Relaxed surfaces of CuSe (P63mc)

Miller indices refer to the conventional cell with roughly a = 3.8 Å, c = 6.3 Å. A slab's termination, or an adsorbate's site, needn't be the most stable one. Unless it was free, the lattice is the bulk crystal's, which may come from another functional.

A (0001) slab (8 Cu and 8 Se atoms), relaxed in r2SCAN with the first 8 atoms held:
16
Lattice="3.7636 0 0 0 6.5187 0 0 0 24.8957" pbc="T T F"
Se 1.882 1.088 5.857
Se 0 4.347 5.857
Cu 0 2.173 6.716
Cu 1.882 5.433 6.716
Se 0 2.173 9.097
Se 1.882 5.432 9.097
Cu 1.882 1.086 10.022
Cu 0 4.346 10.022
Se 1.882 1.081 12.37
Se 0 4.34 12.37
Cu 0 2.166 13.414
Cu 1.882 5.426 13.414
Cu 1.882 1.083 14.922
Cu 0 4.342 14.922
Se 0 2.168 15.829
Se 1.882 5.428 15.829

A (0001) slab with CO2H added as an adsorbate (1 C, 16 Cu, 1 H, 2 O and 16 Se atoms), relaxed in r2SCAN with the first 16 atoms held:
36
Lattice="3.7636 6.5187 0 -3.7636 6.5187 0 0 0 24.8957" pbc="T T F"
Se 0 2.176 6.632
Se -1.882 5.436 6.632
Se 1.882 5.436 6.632
Se 0 8.695 6.632
Cu 0 4.35 7.516
Cu -1.882 7.609 7.516
Cu 1.882 7.609 7.516
Cu 0 10.868 7.516
Cu 0 2.173 9.097
Cu -1.882 5.432 9.097
Cu 1.882 5.432 9.097
Cu 0 8.692 9.097
Se 0 4.346 10.022
Se -1.882 7.605 10.022
Se 1.882 7.605 10.022
Se 0 10.865 10.022
Cu 0.002 4.336 12.43
Cu -1.879 7.607 12.385
Cu 1.878 7.621 12.389
Cu 0.008 10.851 12.38
Se 0.004 2.153 13.302
Se -1.893 5.437 13.281
Se 1.902 5.441 13.261
Se -0.005 8.691 13.296
Cu 1.993 5.482 15.625
Cu -0.022 2.036 15.688
Cu -1.976 5.491 15.657
Cu -0.016 8.69 15.672
Se 0.017 4.34 16.324
Se -1.876 7.606 16.589
Se 1.839 7.59 16.592
Se 0.002 10.847 16.558
H 0.912 6.003 18.266
C -0.062 4.355 18.369
O -0.608 3.471 18.934
O 0.513 5.399 18.924

A (0001) slab with CO2H added as an adsorbate (1 C, 16 Cu, 1 H, 2 O and 16 Se atoms), relaxed in r2SCAN with the first 16 atoms held:
36
Lattice="3.7636 6.5187 0 -3.7636 6.5187 0 0 0 24.8957" pbc="T T F"
Se 0 4.347 5.857
Se -1.882 7.606 5.857
Se 1.882 7.606 5.857
Se 0 10.866 5.857
Cu 0 2.173 6.716
Cu -1.882 5.433 6.716
Cu 1.882 5.433 6.716
Cu 0 8.692 6.716
Se 0 2.173 9.097
Se -1.882 5.432 9.097
Se 1.882 5.432 9.097
Se 0 8.692 9.097
Cu 0 4.346 10.022
Cu -1.882 7.605 10.022
Cu 1.882 7.605 10.022
Cu 0 10.865 10.022
Cu 0.003 2.171 11.642
Se 0.002 4.427 12.379
Se -1.81 7.559 12.384
Se 1.812 7.563 12.381
Se -0.005 10.857 12.364
Cu -1.944 5.392 13.437
Cu 1.939 5.399 13.445
Cu 0.001 8.75 13.449
Cu -0.005 4.437 14.858
Cu -1.802 7.557 14.871
Cu 1.81 7.56 14.867
Cu -0.012 10.855 15.013
Se 0.009 2.179 15.49
Se -1.879 5.441 15.858
Se 1.861 5.442 15.86
Se 0.003 8.665 15.866
C -0.029 2.05 17.516
H -0.737 3.819 17.476
O 0.334 1.062 18.06
O -0.495 3.127 18.118

A (0001) slab with CO2H added as an adsorbate (1 C, 16 Cu, 1 H, 2 O and 16 Se atoms), relaxed in r2SCAN with the first 16 atoms held:
36
Lattice="3.7636 6.5187 0 -3.7636 6.5187 0 0 0 24.8957" pbc="T T F"
Se 0 2.176 6.632
Se -1.882 5.436 6.632
Se 1.882 5.436 6.632
Se 0 8.695 6.632
Cu 0 4.35 7.516
Cu -1.882 7.609 7.516
Cu 1.882 7.609 7.516
Cu 0 10.868 7.516
Cu 0 2.173 9.097
Cu -1.882 5.432 9.097
Cu 1.882 5.432 9.097
Cu 0 8.692 9.097
Se 0 4.346 10.022
Se -1.882 7.605 10.022
Se 1.882 7.605 10.022
Se 0 10.865 10.022
Cu 0.057 4.294 12.429
Cu -1.857 7.606 12.409
Cu 1.734 7.631 12.391
Cu -0.011 10.897 12.42
Se -0.042 2.099 13.16
Se -1.833 5.413 13.224
Se 1.878 5.471 13.294
Se -0.074 8.749 13.351
Cu -0.554 1.875 15.394
Cu -1.274 4.86 15.419
Cu 1.927 6.054 15.59
Cu -0.2 9.191 15.69
Se 0.306 11.517 16.213
Se 1.369 2.502 16.541
Se 1.454 7.97 16.804
Se 0.476 4.667 16.895
O 0.181 11.351 18.103
O -1.944 6.379 18.388
C -2.774 5.617 18.808
H -2.975 5.452 19.878

A (0001) slab with CO2H added as an adsorbate (1 C, 16 Cu, 1 H, 2 O and 16 Se atoms), relaxed in r2SCAN with the first 16 atoms held:
36
Lattice="3.7636 6.5187 0 -3.7636 6.5187 0 0 0 24.8957" pbc="T T F"
Se 0 4.347 5.857
Se -1.882 7.606 5.857
Se 1.882 7.606 5.857
Se 0 10.866 5.857
Cu 0 2.173 6.716
Cu -1.882 5.433 6.716
Cu 1.882 5.433 6.716
Cu 0 8.692 6.716
Se 0 2.173 9.097
Se -1.882 5.432 9.097
Se 1.882 5.432 9.097
Se 0 8.692 9.097
Cu 0 4.346 10.022
Cu -1.882 7.605 10.022
Cu 1.882 7.605 10.022
Cu 0 10.865 10.022
Se -1.85 7.584 12.347
Se 0.01 4.35 12.366
Se 1.881 7.591 12.366
Se -0.024 10.876 12.377
Cu 0.002 2.169 13.275
Cu -1.864 5.391 13.392
Cu 1.864 5.44 13.399
Cu 0.042 8.693 13.391
Cu -1.846 7.581 14.867
Cu -0.065 10.9 14.975
Se 0.004 2.169 15.602
Se -1.88 5.426 15.763
Se 1.756 5.501 15.76
Se 0.003 8.69 15.762
Cu 0.006 4.254 16.678
Cu 1.962 7.642 16.675
O -0.566 3.802 18.472
O 2.065 8.357 18.471
C -1.165 2.838 19.009
H -1.236 2.879 20.108

A (0001) slab (16 Cu and 16 Se atoms), relaxed in r2SCAN with the first 16 atoms held:
32
Lattice="3.7636 6.5187 0 -3.7636 6.5187 0 0 0 24.8957" pbc="T T F"
Se 0 2.176 6.632
Se -1.882 5.436 6.632
Se 1.882 5.436 6.632
Se 0 8.695 6.632
Cu 0 4.35 7.516
Cu -1.882 7.609 7.516
Cu 1.882 7.609 7.516
Cu 0 10.868 7.516
Cu 0 2.173 9.097
Cu -1.882 5.432 9.097
Cu 1.882 5.432 9.097
Cu 0 8.692 9.097
Se 0 4.346 10.022
Se -1.882 7.605 10.022
Se 1.882 7.605 10.022
Se 0 10.865 10.022
Cu 0.035 4.294 12.425
Cu -1.853 7.556 12.417
Cu 1.704 7.604 12.397
Cu -0.023 10.88 12.382
Se -0.049 2.075 13.111
Se -1.866 5.371 13.246
Se 1.876 5.439 13.291
Se -0.094 8.746 13.362
Cu -0.625 1.842 15.324
Cu -1.57 4.827 15.494
Cu 2.013 5.986 15.593
Cu -0.193 9.312 15.697
Se 1.29 2.568 16.421
Se 0.179 11.498 16.537
Se 1.394 7.946 16.732
Se 0.351 4.696 16.77
